Relaxed surfaces of LuGeHf2AsIr (Pmmn)

Miller indices refer to the conventional cell with roughly a = 3.8 Å, b = 4.0 Å, c = 15.7 Å. A slab's termination, or an adsorbate's site, needn't be the most stable one. Unless it was free, the lattice is the bulk crystal's, which may come from another functional.

A (001) slab with CO added as an adsorbate (As4CGe4Hf8Ir4Lu4O), relaxed in RPBE with the first 16 atoms held:
26
Lattice="3.8443 4.0503 0 -3.8443 4.0503 0 0 0 28.2943" pbc="T T F"
As 0.961 1.013 6.24
As 0.961 5.063 6.24
Lu -0.961 3.038 6.596
Lu 2.883 3.038 6.596
Hf 0.961 1.013 9.047
Hf 0.961 5.063 9.047
Ge -0.961 3.038 9.466
Ge 2.883 3.038 9.466
Ir -0.961 1.013 11.217
Ir -0.961 5.063 11.217
Hf -2.883 3.038 11.889
Hf 0.961 3.038 11.889
Hf -0.961 1.013 13.905
Hf -0.961 5.063 13.905
Ir -2.883 3.038 14.577
Ir 0.961 3.038 14.577
Ge 0.961 1.012 16.337
Ge 0.962 5.062 16.335
Hf -0.96 3.038 16.753
Hf -0.961 7.086 16.753
Lu 0.964 5.061 19.193
Lu -2.883 5.058 19.267
As -0.958 3.035 19.54
As -0.96 7.083 19.54
C 0.947 1.01 21.713
O 0.936 1.013 22.86

A (001) slab with CO added as an adsorbate (As4CGe4Hf8Ir4Lu4O), relaxed in RPBE with the first 16 atoms held:
26
Lattice="3.8443 4.0503 0 -3.8443 4.0503 0 0 0 28.2943" pbc="T T F"
As 0.961 1.013 6.24
As 0.961 5.063 6.24
Lu -0.961 3.038 6.596
Lu 2.883 3.038 6.596
Hf 0.961 1.013 9.047
Hf 0.961 5.063 9.047
Ge -0.961 3.038 9.466
Ge 2.883 3.038 9.466
Ir -0.961 1.013 11.217
Ir -0.961 5.063 11.217
Hf -2.883 3.038 11.889
Hf 0.961 3.038 11.889
Hf -0.961 1.013 13.905
Hf -0.961 5.063 13.905
Ir -2.883 3.038 14.577
Ir 0.961 3.038 14.577
Ge -2.881 5.063 16.338
Ge 0.959 5.063 16.335
Hf -0.961 3.035 16.743
Hf 2.884 3.038 16.743
Lu -2.882 5.061 19.203
Lu 0.952 5.061 19.191
As -0.966 3.031 19.549
As 2.879 3.04 19.549
O 0.964 1.015 23.205
C 0.962 1.014 24.345
